Relaxed surfaces of C2Hf2NTa (P-3m1)

Miller indices refer to the conventional cell with roughly a = 3.2 Å, c = 15.7 Å. A slab's termination, or an adsorbate's site, needn't be the most stable one. Unless it was free, the lattice is the bulk crystal's, which may come from another functional.

A (01-14) slab (20 C, 20 Hf, 10 N and 10 Ta atoms), relaxed in r2SCAN:
60
Lattice="3.213 0 0 0 19.2644 0 0 0 24.1855" pbc="T T F"
N 1.607 1.659 7.52
C 1.607 4.888 7.526
C 1.607 8.029 7.544
C 1.607 17.621 7.466
Hf 0 3.308 7.613
C 1.607 11.152 7.556
Hf 0 12.713 7.639
N 1.607 14.395 7.563
Hf 0 16.029 7.617
Hf 0 19.259 7.589
Ta 0 6.496 7.733
Ta 0 9.565 7.781
N 0 3.253 9.746
C 0 0 9.767
Hf 1.607 1.59 9.833
C 0 6.474 9.822
C 0 9.619 9.843
C 0 12.763 9.827
N 0 16 9.759
Hf 1.607 17.676 9.802
Hf 1.607 4.883 9.857
Ta 1.607 8.043 9.879
Ta 1.607 11.193 9.902
Hf 1.607 14.348 9.86
Hf 0 0.011 12.049
Ta 0 9.666 12.047
C 1.607 1.608 12.093
Hf 0 3.205 12.136
N 1.607 4.853 12.11
Hf 0 6.486 12.071
C 1.607 8.087 12.108
C 1.607 11.24 12.093
Ta 0 12.813 12.139
C 1.607 14.393 12.078
Hf 0 15.994 12.114
N 1.607 17.627 12.075
Hf 1.607 8.132 14.326
Ta 1.607 11.287 14.284
C 0 12.861 14.343
Ta 1.607 14.437 14.306
Hf 1.607 17.597 14.329
Hf 1.607 1.625 14.353
C 0 3.216 14.419
Hf 1.607 4.804 14.383
N 0 6.48 14.427
C 0 9.716 14.359
C 0 16.005 14.364
N 0 19.227 14.439
Ta 0 12.915 16.404
Hf 0 9.767 16.546
Ta 0 15.984 16.453
Hf 0 3.221 16.597
Hf 0 6.45 16.569
N 1.607 8.085 16.623
C 1.607 11.328 16.629
C 1.607 14.451 16.642
Hf 0 19.172 16.573
N 1.607 1.556 16.665
C 1.607 4.859 16.719
C 1.607 17.592 16.659

A (01-13) slab (20 C, 20 Hf, 10 N and 10 Ta atoms), relaxed in r2SCAN with the first 22 atoms held:
60
Lattice="3.213 0 0 -1.6065 17.8022 0 0 0 27.0991" pbc="T T F"
Ta 0 6.702 11.341
C 1.607 8.249 11.571
Ta 0 9.795 11.8
C 1.607 11.368 12.015
Hf 0 12.948 12.226
N 1.607 14.57 12.415
Hf 0 16.22 12.59
C 0 0 12.799
Hf 1.607 1.583 13.009
N 0 3.233 13.184
Hf 1.607 4.854 13.373
C 0 6.434 13.584
Ta 1.607 8.007 13.799
C 0 9.554 14.028
Ta 1.607 11.1 14.257
C 0 12.673 14.472
Hf 1.607 14.253 14.684
N 0 15.874 14.873
Hf 1.607 17.524 15.047
C 1.607 1.305 15.257
Hf 0 2.887 15.467
N 1.607 4.537 15.641
N 1.607 12.317 7.651
Hf 0 13.591 7.745
C 1.607 15.31 7.879
Hf 0 16.807 8.142
N 0 0.682 8.286
Hf 1.607 2.268 8.56
C 0 3.849 8.657
Ta 1.607 5.409 9.047
C 0 6.952 9.051
Ta 1.607 8.424 9.497
C 0 9.994 9.548
Hf 1.607 11.556 9.548
N 0 13.296 9.922
Hf 1.607 14.936 10.135
C 0 16.517 10.315
Hf 0 0.296 10.562
N 1.607 1.951 10.685
Hf 0 3.549 10.957
C 1.607 5.134 11.121
Hf 0 6.184 15.807
C 1.607 7.751 16.057
Ta 0 9.314 16.199
C 1.607 10.855 16.477
Ta 0 12.408 16.641
C 1.607 13.962 16.907
Hf 0 15.582 17.08
N 1.607 17.167 17.371
Hf 1.607 1.115 17.559
C 0 2.698 17.767
Hf 1.607 4.282 17.805
N 0 5.864 18.09
Hf 1.607 7.507 18.228
C 0 9.046 18.533
Ta 1.607 10.636 18.526
C 0 12.124 18.957
Ta 1.607 13.641 18.963
C 0 15.224 19.384
Hf 1.607 16.705 19.473
